Relaxed structures from a DFT study of these cases:
- a C vacancy with 3 N in place of 3 Si beside it near the interface of SiO2 on the polar faces of 4H-SiC
- a C vacancy near the interface of SiO2 on the polar faces of 4H-SiC

They can include metastable forms and reference structures, such as a clean host or a free molecule. Learned potentials proposed many of the starting structures, and made any amorphous part.

A periodic cell (C90H8N3O63Si117, charge +3, net moment 2 μB), relaxed in r2SCAN:
281
Lattice="11.0972 0 0 -0.4268 11.089 0 -0.8096 0.6209 25.9901" pbc="T T T"
C 4.051 4.637 0.52
C 3.16 7.631 0.641
C 4.926 1.634 0.659
C 0.962 5.307 0.749
C 6.148 6.867 0.719
C 8.267 9.032 0.716
C 10.84 0.117 0.778
C 7.952 1.046 0.753
C 1.874 2.386 0.78
C 10.002 3.055 0.806
C 7.024 3.896 0.799
C 9.177 6.075 0.835
C 0.173 8.294 0.829
C 5.296 9.818 0.802
C 2.306 10.565 0.775
Si 3.618 2.901 1.23
Si 2.746 5.859 1.174
Si 5.727 5.136 1.297
Si 4.867 8.086 1.339
Si 7.027 10.324 1.272
Si 1.446 0.664 1.385
Si 6.586 2.179 1.35
Si 0.593 3.583 1.393
Si 8.73 4.324 1.399
Si 7.843 7.327 1.361
Si 1.886 8.823 1.35
Si 9.972 9.506 1.385
Si 4.023 11.045 1.363
Si 9.626 1.368 1.504
Si -0.233 6.59 1.454
C 3.61 2.902 3.182
C 5.72 5.118 3.218
C 2.744 5.85 3.155
C 4.869 8.073 3.244
C 7.026 10.314 3.211
C 1.456 0.671 3.283
C 6.587 2.157 3.256
C 0.607 3.612 3.291
C 8.726 4.365 3.289
C -0.229 6.576 3.321
C 7.865 7.324 3.263
C 1.893 8.809 3.258
C 9.99 9.527 3.287
C 4.024 11.037 3.261
C 9.594 1.391 3.357
Si 3.17 1.181 3.847
Si 5.301 3.396 3.834
Si 2.329 4.133 3.821
Si 4.442 6.343 3.842
Si 6.582 8.577 3.85
Si 6.165 0.429 3.851
Si 0.202 1.897 3.938
Si 8.295 2.64 3.89
Si 10.435 4.848 3.91
Si 7.427 5.599 3.871
Si 1.489 7.076 3.869
Si 9.572 7.809 3.903
Si 3.595 9.305 3.866
Si 0.608 10.031 3.896
Si 8.714 10.754 3.913
C 6.161 0.421 5.767
C 3.171 1.175 5.777
C 0.194 1.896 5.839
C 8.298 2.64 5.795
C 5.305 3.388 5.762
C 2.328 4.135 5.76
C 10.433 4.851 5.811
C 7.429 5.599 5.789
C 4.451 6.343 5.779
C 1.487 7.077 5.788
C 9.573 7.812 5.801
C 6.577 8.576 5.774
C 3.594 9.297 5.787
C 0.612 10.037 5.816
C 8.706 10.761 5.816
Si 6.59 2.147 6.323
Si 3.596 2.904 6.336
Si 4.024 11.018 6.336
Si 1.476 0.67 6.437
Si 9.569 1.395 6.411
Si 0.63 3.63 6.406
Si 8.717 4.37 6.4
Si 5.724 5.109 6.4
Si 2.756 5.848 6.41
Si -0.228 6.585 6.392
Si 7.854 7.337 6.383
Si 4.879 8.072 6.399
Si 1.893 8.803 6.417
Si 9.995 9.536 6.419
Si 6.999 10.286 6.423
C 9.559 1.401 8.305
C 6.582 2.131 8.266
C 3.607 2.887 8.304
C 0.652 3.631 8.305
C 8.717 4.357 8.307
C 5.717 5.087 8.342
C 2.754 5.829 8.33
C -0.227 6.592 8.28
C 7.841 7.346 8.272
C 4.872 8.076 8.319
C 1.903 8.808 8.333
C 9.991 9.55 8.318
C 4.024 11.021 8.303
C 1.493 0.68 8.38
C 6.979 10.306 8.364
Si 4.88 1.652 8.577
Si 10.045 3.113 8.879
Si 6.997 3.823 8.901
Si 1.034 5.36 8.942
Si 9.144 6.133 8.851
Si 6.149 6.832 8.919
Si 3.175 7.557 8.949
Si 0.178 8.315 8.926
Si 8.27 9.065 8.931
Si -0.672 11.276 8.934
Si 7.855 0.951 8.963
Si 1.929 2.426 8.982
Si 4.004 4.581 8.979
Si 5.266 9.799 8.979
Si 2.358 10.52 8.974
C 10.075 3.108 10.744
C 9.124 6.149 10.704
C 6.986 3.626 10.814
C 6.121 6.769 10.809
C 0.162 8.329 10.82
C 8.208 9.119 10.827
C -0.623 11.314 10.821
C 7.778 1.119 10.932
C 2.066 2.54 10.945
C 3.906 4.434 10.947
C 1.018 5.368 10.855
C 3.172 7.54 10.857
C 5.103 9.866 10.949
C 2.532 10.511 10.925
Si 8.764 4.37 11.135
Si 1.566 0.719 11.444
Si 5.727 4.984 11.431
Si -0.289 6.588 11.439
Si 7.832 7.317 11.43
Si 9.984 9.583 11.432
Si 9.622 1.467 11.517
N 6.95 2.273 11.528
Si 0.596 3.667 11.514
Si 2.71 5.84 11.514
Si 4.859 8.014 11.526
Si 1.879 8.767 11.469
Si 6.915 10.371 11.501
N 3.326 3.149 11.603
N 3.917 10.619 11.597
C 8.726 4.368 12.85
C 6.645 2.2 13.029
C 3.515 2.96 13.135
C 3.992 10.93 13.095
C 1.437 0.682 13.251
C 5.804 5.099 13.257
C -0.313 6.552 13.334
C 7.872 7.287 13.314
C 1.849 8.791 13.319
C 9.991 9.581 13.289
C 0.531 3.647 13.432
C 2.753 5.876 13.398
C 4.905 8.044 13.442
C 7.007 10.289 13.351
C 9.579 1.474 13.47
Si 5.311 3.407 13.739
Si 6.146 0.453 13.775
Si 3.143 1.144 13.764
Si 7.612 5.458 13.827
Si 8.361 2.909 13.89
Si 10.168 4.822 13.903
Si 9.569 7.838 13.881
Si 0.598 10.054 13.903
Si 0.232 1.896 14.034
Si 2.197 4.222 14.048
Si 4.533 6.284 13.953
Si 1.381 7.082 13.958
Si 6.646 8.536 14.014
Si 3.524 9.172 14.047
Si 8.713 10.799 13.967
C 8.669 4.422 15.178
O 5.947 0.652 15.37
O 3.054 1.04 15.407
O 5.373 3.475 15.382
H 1.219 7.165 15.402
O 4.819 6.071 15.545
O 9.533 7.977 15.498
O 0.716 10.251 15.526
O 6.996 8.589 15.626
O 8.719 10.554 15.583
O 0.535 1.697 15.661
O 1.975 4.437 15.656
O 3.322 8.946 15.653
Si 1.657 0.574 16.186
Si 8.496 9.046 16.174
H 8.629 4.436 16.263
Si 5.174 4.738 16.425
Si 6.171 0.797 17.002
O 2.504 6.689 17.043
H 10.455 1.771 17.147
Si 2.418 5.077 17.108
Si 3.075 8.209 17.125
O 7.442 1.774 17.214
O 3.879 4.426 17.328
O 6.318 5.056 17.503
O 6.005 10.398 17.61
O 4.865 1.491 17.671
O 8.835 9.01 17.715
O 4.538 8.165 17.769
O 1.389 11.499 17.77
O 9.983 1.451 17.923
O 2.035 9.038 18.032
Si 8.584 2.122 18.334
O 1.521 4.568 18.337
O 8.752 3.746 18.439
Si 5.616 9.093 18.526
O 8.983 6.476 18.619
Si 8.44 7.983 18.909
O 6.825 8.091 18.902
Si 1.508 10.302 18.916
Si 4.546 2.201 19.114
Si 5.909 4.987 19.13
O 2.985 2.581 19.271
O 5.481 3.463 19.398
Si 8.73 5.062 19.403
H 4.866 5.946 19.477
O 0.075 10.07 19.609
O 8.11 1.439 19.723
Si 1.881 3.68 19.675
O 4.984 9.613 19.897
O 7.239 5.234 20.009
O 2.564 10.586 20.121
O 4.978 1.146 20.239
O 0.518 2.975 20.183
O 9.088 8.56 20.253
O 9.8 4.855 20.584
Si 4.11 10.742 20.629
Si -0.992 9.703 20.784
O 2.424 4.634 20.892
Si 8.638 1.158 21.232
Si -0.538 3.591 21.269
O 9.229 10.98 21.253
O 9.486 2.47 21.687
O 1.051 6.697 21.763
O -0.208 9.043 22.042
O 7.336 0.921 22.186
Si 1.629 5.237 22.182
O 4.54 10.636 22.185
O 0.373 4.216 22.479
Si 0.197 7.656 22.749
Si 5.617 11.505 23.05
O 9.968 6.823 23.22
O 2.505 5.479 23.527
O 5.191 1.537 23.819
O 1.139 7.939 24.048
O 8.822 4.485 24.129
O 9.748 2.044 24.327
O 4.144 3.704 24.253
O 5.066 5.998 24.329
O 3.933 8.199 24.288
O 6.678 8.242 24.303
O 6.157 10.653 24.306
O -0.01 11.247 24.349
O 2.601 1.611 24.394
O 2.393 10.139 24.358
O 8.707 10.377 24.351
Si 9.591 5.901 24.484
Si 3.671 5.173 24.608
Si 4.074 2.2 24.747
Si 5.313 7.52 24.829
Si 2.435 8.577 24.768
Si 7.311 9.673 24.839
Si 1.489 11.335 24.912
Si 9.62 11.637 24.89
Si 8.785 3.136 25.054
O 7.43 2.152 25.348
O -0.098 5.67 25.311
O 8.561 6.792 25.383
H 0.978 3.019 25.674
H 6.245 4.508 25.693
H -0.658 8.863 25.723
H 4.455 10.447 25.697

A periodic cell (C90H8N3O63Si117, charge +2, net moment 1 μB), relaxed in r2SCAN:
281
Lattice="11.0972 0 0 -0.4268 11.089 0 -0.8096 0.6209 25.9901" pbc="T T T"
C 4.052 4.636 0.521
C 3.161 7.63 0.643
C 4.929 1.633 0.661
C 6.149 6.866 0.72
C 8.267 9.033 0.717
C 10.842 0.117 0.78
C 7.954 1.046 0.755
C 1.877 2.385 0.782
C 10.005 3.055 0.808
C 7.026 3.895 0.801
C 0.964 5.306 0.75
C 9.178 6.074 0.835
C 0.175 8.293 0.829
C 5.298 9.818 0.802
C 2.309 10.565 0.778
Si 3.621 2.9 1.236
Si 2.748 5.857 1.18
Si 5.728 5.134 1.304
Si 4.868 8.086 1.344
Si 7.028 10.324 1.278
Si 1.448 0.663 1.391
Si 6.588 2.179 1.357
Si 0.596 3.583 1.398
Si 8.732 4.324 1.404
Si 7.844 7.326 1.364
Si 1.888 8.823 1.356
Si 9.973 9.505 1.39
Si 4.026 11.045 1.369
Si 9.628 1.368 1.509
Si -0.232 6.589 1.456
C 3.612 2.901 3.184
C 5.721 5.116 3.22
C 2.745 5.848 3.155
C 4.87 8.074 3.243
C 7.027 10.314 3.212
C 1.458 0.671 3.285
C 6.588 2.156 3.259
C 0.611 3.611 3.292
C 8.729 4.363 3.29
C -0.227 6.574 3.32
C 7.867 7.323 3.261
C 1.896 8.809 3.259
C 9.992 9.526 3.287
C 4.027 11.037 3.263
C 9.596 1.391 3.357
Si 5.302 3.394 3.846
Si 2.332 4.131 3.829
Si 4.444 6.344 3.846
Si 6.166 0.429 3.861
Si 3.173 1.18 3.857
Si 0.203 1.897 3.943
Si 8.295 2.638 3.899
Si 10.438 4.847 3.915
Si 7.429 5.598 3.875
Si 1.491 7.076 3.873
Si 9.573 7.808 3.907
Si 6.584 8.576 3.854
Si 3.598 9.306 3.874
Si 0.61 10.031 3.901
Si 8.716 10.754 3.918
C 6.162 0.42 5.771
C 3.174 1.174 5.783
C 0.195 1.896 5.839
C 8.296 2.638 5.797
C 5.304 3.385 5.77
C 2.333 4.131 5.765
C 10.437 4.848 5.811
C 7.431 5.597 5.785
C 4.452 6.344 5.773
C 1.489 7.078 5.785
C 9.576 7.811 5.799
C 6.58 8.574 5.77
C 3.598 9.3 5.788
C 0.614 10.038 5.817
C 8.709 10.759 5.814
Si 6.587 2.143 6.347
Si 1.478 0.673 6.44
Si 9.568 1.394 6.416
Si 3.599 2.899 6.358
Si 0.635 3.628 6.41
Si 8.718 4.367 6.405
Si 5.724 5.11 6.404
Si 2.76 5.85 6.412
Si -0.225 6.584 6.395
Si 7.855 7.334 6.387
Si 4.882 8.072 6.404
Si 1.897 8.804 6.423
Si 9.997 9.535 6.423
Si 7.001 10.284 6.43
Si 4.03 11.02 6.359
C 9.561 1.399 8.302
C 6.58 2.13 8.272
C 3.604 2.881 8.334
C 0.655 3.629 8.315
C 8.719 4.355 8.299
C 5.716 5.09 8.324
C 2.756 5.833 8.322
C -0.223 6.59 8.277
C 7.845 7.342 8.268
C 4.875 8.076 8.312
C 1.904 8.81 8.328
C 9.995 9.547 8.313
C 4.028 11.021 8.309
C 1.493 0.682 8.385
C 6.984 10.302 8.353
Si 4.89 1.645 8.654
Si 10.038 3.111 8.885
Si 6.993 3.828 8.909
Si 1.041 5.365 8.942
Si 9.146 6.129 8.856
Si 6.151 6.831 8.92
Si 0.182 8.312 8.93
Si 8.271 9.062 8.932
Si -0.676 11.272 8.935
Si 7.855 0.944 8.979
Si 1.919 2.42 8.964
Si 4.008 4.593 8.984
Si 3.18 7.562 8.952
Si 5.275 9.796 8.994
Si 2.361 10.52 8.986
C 10.092 3.103 10.743
C 9.133 6.143 10.702
C 7.01 3.655 10.791
C 1.032 5.353 10.848
C 6.125 6.769 10.802
C 0.166 8.317 10.816
C 8.215 9.115 10.82
C -0.617 11.313 10.814
C 7.799 1.107 10.924
N 2.005 2.525 10.918
C 3.91 4.436 10.918
C 3.172 7.546 10.851
C 5.115 9.848 10.94
C 2.515 10.524 10.914
Si 8.745 4.359 11.134
Si 1.557 0.684 11.433
Si 5.738 4.98 11.409
Si -0.286 6.58 11.436
Si 7.836 7.313 11.423
Si 9.986 9.573 11.426
Si 9.601 1.46 11.509
N 6.838 2.234 11.471
Si 0.589 3.674 11.51
Si 2.729 5.841 11.506
Si 4.867 8.033 11.514
Si 1.886 8.786 11.46
Si 6.91 10.378 11.482
C 3.315 3.182 11.615
N 3.946 10.727 11.551
C 8.744 4.366 12.848
C 6.651 2.202 13.05
C 3.511 2.943 13.144
C 3.995 10.926 13.124
C 1.452 0.699 13.231
C 5.803 5.089 13.243
C -0.303 6.546 13.33
C 7.876 7.284 13.307
C 1.854 8.791 13.311
C 9.996 9.58 13.281
C 7.006 10.293 13.34
C 0.551 3.638 13.412
C 2.761 5.872 13.389
C 4.908 8.04 13.433
C 9.588 1.472 13.461
Si 5.312 3.389 13.732
Si 6.138 0.466 13.768
Si 3.169 1.145 13.766
Si 7.616 5.447 13.813
Si 8.339 2.893 13.868
Si 10.173 4.812 13.894
Si 4.543 6.284 13.936
Si 1.395 7.082 13.944
Si 9.575 7.832 13.87
Si 0.607 10.053 13.881
Si 0.231 1.893 14.016
Si 2.221 4.21 14.034
Si 6.644 8.541 13.996
Si 3.54 9.201 14.023
Si 8.71 10.802 13.95
C 8.674 4.408 15.169
O 5.959 0.639 15.378
O 3.05 1.041 15.413
O 5.382 3.477 15.384
H 1.226 7.159 15.388
O 4.818 6.072 15.536
O 9.537 7.975 15.49
O 0.714 10.258 15.506
O 0.529 1.698 15.649
O 1.974 4.439 15.645
O 6.996 8.59 15.615
O 3.326 8.945 15.639
O 8.723 10.554 15.572
Si 1.652 0.577 16.17
Si 8.496 9.045 16.154
H 8.634 4.435 16.254
Si 5.177 4.74 16.411
Si 6.173 0.796 16.995
O 2.506 6.692 17.044
H 10.433 1.742 17.107
Si 2.422 5.08 17.089
Si 3.079 8.214 17.099
O 7.438 1.779 17.225
O 3.883 4.431 17.324
O 6.315 5.062 17.5
O 6.01 10.405 17.625
O 4.865 1.489 17.672
O 8.83 9.008 17.701
O 4.536 8.17 17.767
O 1.375 11.5 17.76
O 9.989 1.462 17.916
O 2.041 9.04 18.021
Si 8.587 2.125 18.329
O 1.528 4.572 18.328
O 8.752 3.748 18.45
Si 5.614 9.094 18.522
O 8.983 6.479 18.623
Si 8.438 7.988 18.896
O 6.823 8.092 18.905
Si 1.511 10.303 18.898
Si 4.547 2.204 19.107
Si 5.902 4.992 19.119
O 2.984 2.58 19.273
O 5.476 3.468 19.4
Si 8.722 5.067 19.404
H 4.86 5.948 19.477
O 0.083 10.067 19.608
O 8.123 1.441 19.724
Si 1.883 3.686 19.662
O 4.986 9.611 19.901
O 7.23 5.24 20.006
O 2.567 10.592 20.107
O 4.98 1.152 20.239
O 0.516 2.987 20.177
O 9.088 8.566 20.242
O 9.788 4.86 20.593
Si 4.111 10.745 20.619
Si -0.987 9.702 20.775
O 2.425 4.635 20.888
Si 8.646 1.158 21.23
Si -0.539 3.596 21.264
O 9.237 10.98 21.255
O 9.495 2.469 21.691
O 1.055 6.696 21.763
O -0.21 9.038 22.038
O 7.341 0.921 22.185
Si 1.632 5.235 22.178
O 4.537 10.643 22.18
O 0.374 4.218 22.476
Si 0.198 7.655 22.747
Si 5.618 11.506 23.045
O 9.97 6.821 23.221
O 2.508 5.476 23.525
O 5.196 1.538 23.82
O 1.141 7.939 24.046
O 8.826 4.482 24.129
O 9.751 2.043 24.331
O 4.145 3.702 24.254
O 5.066 5.998 24.33
O 3.933 8.198 24.29
O 6.677 8.242 24.306
O 6.158 10.651 24.299
O 2.606 1.607 24.395
O 2.393 10.137 24.361
O 8.707 10.379 24.353
O -0.008 11.247 24.352
Si 9.594 5.899 24.485
Si 3.671 5.172 24.611
Si 4.079 2.199 24.751
Si 5.313 7.519 24.834
Si 2.435 8.575 24.772
Si 7.31 9.674 24.842
Si 1.492 11.334 24.917
Si 9.623 11.636 24.895
Si 8.788 3.135 25.058
O 7.432 2.153 25.349
O -0.094 5.671 25.311
O 8.562 6.788 25.382
H 0.982 3.017 25.676
H 6.247 4.506 25.695
H -0.655 8.862 25.724
H 4.458 10.449 25.698

A periodic cell (C90H8N3O63Si117, charge +2, net moment 1 μB), relaxed in r2SCAN:
281
Lattice="11.0972 0 0 -0.4268 11.089 0 -0.8096 0.6209 25.9901" pbc="T T T"
C 4.047 4.627 0.522
C 3.155 7.62 0.641
C 4.922 1.625 0.66
C 0.958 5.298 0.746
C 6.142 6.857 0.72
C 8.26 9.024 0.713
C 10.835 0.109 0.776
C 7.947 1.038 0.752
C 1.871 2.377 0.779
C 9.998 3.047 0.804
C 7.018 3.886 0.799
C 9.172 6.065 0.832
C 0.168 8.284 0.825
C 5.291 9.809 0.8
C 2.302 10.556 0.775
Si 3.614 2.891 1.236
Si 2.742 5.848 1.179
Si 5.721 5.125 1.305
Si 4.862 8.077 1.343
Si 7.021 10.316 1.276
Si 1.442 0.654 1.388
Si 6.58 2.171 1.357
Si 0.59 3.574 1.395
Si 8.724 4.315 1.4
Si 7.838 7.318 1.362
Si 1.881 8.812 1.352
Si 9.966 9.496 1.385
Si 4.019 11.036 1.368
Si 9.62 1.36 1.505
Si -0.238 6.581 1.453
C 3.603 2.891 3.183
C 5.712 5.106 3.221
C 2.739 5.837 3.154
C 4.863 8.063 3.242
C 7.019 10.305 3.209
C 1.45 0.66 3.281
C 6.578 2.147 3.258
C 0.602 3.602 3.288
C 8.719 4.353 3.286
C -0.234 6.565 3.316
C 7.858 7.313 3.259
C 1.889 8.796 3.255
C 9.982 9.516 3.28
C 4.019 11.028 3.261
C 9.585 1.382 3.352
Si 5.291 3.384 3.849
Si 2.324 4.12 3.829
Si 4.436 6.333 3.847
Si 6.158 0.421 3.861
Si 3.164 1.171 3.857
Si 0.193 1.886 3.938
Si 8.285 2.629 3.897
Si 10.428 4.838 3.909
Si 7.42 5.589 3.873
Si 1.485 7.063 3.872
Si 9.566 7.797 3.902
Si 6.576 8.567 3.853
Si 3.59 9.295 3.872
Si 0.602 10.017 3.893
Si 8.707 10.744 3.913
C 6.153 0.413 5.771
C 3.163 1.163 5.78
C 0.183 1.884 5.829
C 8.283 2.629 5.796
C 5.289 3.375 5.776
C 2.322 4.12 5.764
C 10.422 4.84 5.801
C 7.42 5.588 5.784
C 4.445 6.334 5.775
C 1.485 7.06 5.786
C 9.568 7.797 5.793
C 6.573 8.566 5.77
C 3.59 9.289 5.785
C 0.604 10.017 5.801
C 8.7 10.748 5.809
Si 1.461 0.649 6.426
Si 9.557 1.385 6.412
Si 6.574 2.136 6.352
Si 3.581 2.887 6.371
Si 0.617 3.619 6.401
Si 8.707 4.359 6.402
Si 5.715 5.1 6.405
Si 2.757 5.833 6.417
Si -0.232 6.57 6.391
Si 7.848 7.325 6.384
Si 4.875 8.063 6.403
Si 1.889 8.789 6.416
Si 9.988 9.52 6.415
Si 6.994 10.277 6.429
Si 4.019 11.01 6.355
C 1.468 0.646 8.338
C 9.545 1.391 8.297
C 6.559 2.127 8.285
C 0.63 3.621 8.286
C 8.703 4.351 8.296
C 5.711 5.082 8.332
C 2.763 5.813 8.34
C -0.225 6.575 8.273
C 7.84 7.333 8.266
C 4.872 8.068 8.314
C 1.9 8.792 8.32
C 9.983 9.527 8.303
C 4.017 11.01 8.301
C 3.567 2.864 8.36
C 6.977 10.298 8.354
Si 4.861 1.635 8.655
Si 10.021 3.107 8.878
Si 6.986 3.825 8.918
Si 1.04 5.342 8.934
Si 9.145 6.121 8.852
Si 6.15 6.827 8.919
Si 0.177 8.299 8.922
Si 8.264 9.055 8.927
Si -0.693 11.252 8.924
Si 7.841 0.944 8.981
Si 1.844 2.373 8.967
Si 4.019 4.566 8.992
Si 3.177 7.552 8.951
Si 5.268 9.793 8.987
Si 2.344 10.511 8.966
N 1.708 2.358 10.74
C 10.051 3.115 10.735
C 9.144 6.148 10.701
C 7.012 3.677 10.812
C 1.056 5.324 10.842
C 6.149 6.796 10.809
C 0.172 8.308 10.81
C 8.208 9.115 10.819
C -0.664 11.269 10.802
C 7.786 1.12 10.933
C 3.18 7.55 10.852
C 5.114 9.859 10.933
C 2.494 10.524 10.891
C 3.987 4.493 10.993
Si 8.754 4.368 11.139
Si 1.504 0.704 11.369
Si 0.611 3.601 11.442
Si -0.262 6.567 11.426
Si 7.861 7.331 11.424
Si 1.891 8.8 11.445
Si 9.977 9.562 11.415
Si 9.596 1.459 11.492
N 6.858 2.271 11.513
Si 5.833 5.044 11.452
Si 2.726 5.87 11.528
Si 4.873 8.05 11.513
Si 6.908 10.387 11.48
N 3.946 10.746 11.528
C 3.785 3.35 11.823
C 8.776 4.386 12.856
C 6.703 2.225 13.086
C 4.017 10.954 13.098
C 1.483 0.73 13.191
C 3.618 3.019 13.207
C 5.863 5.127 13.285
C -0.271 6.56 13.323
C 7.912 7.308 13.31
C 1.877 8.815 13.298
C 10.021 9.594 13.274
C 7.026 10.31 13.34
C 0.6 3.639 13.382
C 2.786 5.908 13.405
C 4.932 8.064 13.433
C 9.619 1.483 13.453
Si 3.2 1.161 13.736
Si 6.162 0.483 13.769
Si 5.448 3.437 13.836
Si 7.683 5.481 13.842
Si 8.402 2.91 13.881
Si 10.229 4.821 13.877
Si 1.413 7.12 13.946
Si 9.61 7.852 13.869
Si 0.635 10.087 13.856
Si 8.739 10.816 13.946
Si 0.266 1.907 13.995
Si 2.233 4.263 14.048
Si 4.573 6.319 13.954
Si 6.672 8.561 13.995
Si 3.558 9.226 14.014
C 8.749 4.427 15.18
O 5.958 0.66 15.377
O 3.065 1.08 15.383
H 1.236 7.201 15.389
O 5.501 3.536 15.473
O 9.565 7.988 15.49
O 0.744 10.286 15.483
O 0.547 1.719 15.633
O 4.833 6.114 15.556
O 7.02 8.601 15.614
O 3.344 8.968 15.632
O 8.747 10.565 15.568
O 1.972 4.469 15.656
Si 1.673 0.605 16.152
Si 8.521 9.056 16.151
H 8.728 4.454 16.266
Si 5.209 4.814 16.466
Si 6.183 0.81 16.994
O 2.511 6.72 17.044
H 10.437 1.768 17.101
Si 2.429 5.11 17.1
Si 3.09 8.241 17.095
O 7.449 1.789 17.222
O 3.894 4.466 17.33
O 6.317 5.174 17.568
O 6.024 10.416 17.615
O 1.817 0.437 17.743
O 4.876 1.499 17.677
O 8.843 9.015 17.7
O 4.545 8.187 17.766
O 10 1.494 17.916
O 2.052 9.069 18.013
Si 8.591 2.138 18.334
O 1.538 4.596 18.337
O 8.733 3.762 18.466
Si 5.624 9.113 18.52
O 8.978 6.486 18.633
Si 8.444 8 18.898
O 6.83 8.111 18.912
Si 1.52 10.332 18.888
Si 4.563 2.225 19.108
Si 5.912 5.029 19.183
O 3.001 2.605 19.266
O 5.499 3.488 19.386
Si 8.726 5.079 19.424
H 4.858 5.958 19.58
O 0.095 10.091 19.604
O 8.131 1.439 19.722
Si 1.895 3.701 19.666
O 4.992 9.639 19.891
O 7.247 5.256 20.062
O 2.576 10.626 20.096
O 4.992 1.18 20.247
O 0.531 2.993 20.176
O 9.102 8.58 20.238
O 9.813 4.87 20.592
Si 4.118 10.771 20.616
Si -0.973 9.716 20.773
O 2.436 4.644 20.895
Si 8.652 1.163 21.231
Si -0.526 3.6 21.264
O 9.248 10.989 21.258
O 9.499 2.478 21.683
O 1.052 6.697 21.762
O -0.2 9.042 22.033
O 7.347 0.927 22.186
Si 1.636 5.241 22.184
O 4.54 10.655 22.176
O 0.385 4.216 22.48
Si 0.194 7.656 22.746
Si 5.622 11.512 23.045
O 9.965 6.821 23.217
O 2.508 5.487 23.53
O 5.198 1.542 23.821
O 1.133 7.935 24.048
O 8.824 4.476 24.124
O 4.126 3.695 24.249
O 9.743 2.034 24.325
O 5.065 5.987 24.332
O 3.928 8.186 24.287
O 6.67 8.236 24.303
O 8.703 10.369 24.35
O 6.156 10.647 24.294
O -0.012 11.24 24.349
O 2.604 1.595 24.39
O 2.39 10.127 24.359
Si 9.589 5.894 24.481
Si 3.667 5.167 24.615
Si 4.073 2.193 24.75
Si 5.308 7.51 24.834
Si 2.431 8.566 24.772
Si 7.305 9.667 24.839
Si 1.487 11.324 24.915
Si 9.617 11.628 24.892
Si 8.783 3.128 25.055
O 7.426 2.146 25.346
O -0.099 5.666 25.307
O 8.554 6.78 25.378
H 0.977 3.009 25.673
H 6.237 4.497 25.694
H -0.661 8.854 25.719
H 4.449 10.439 25.696
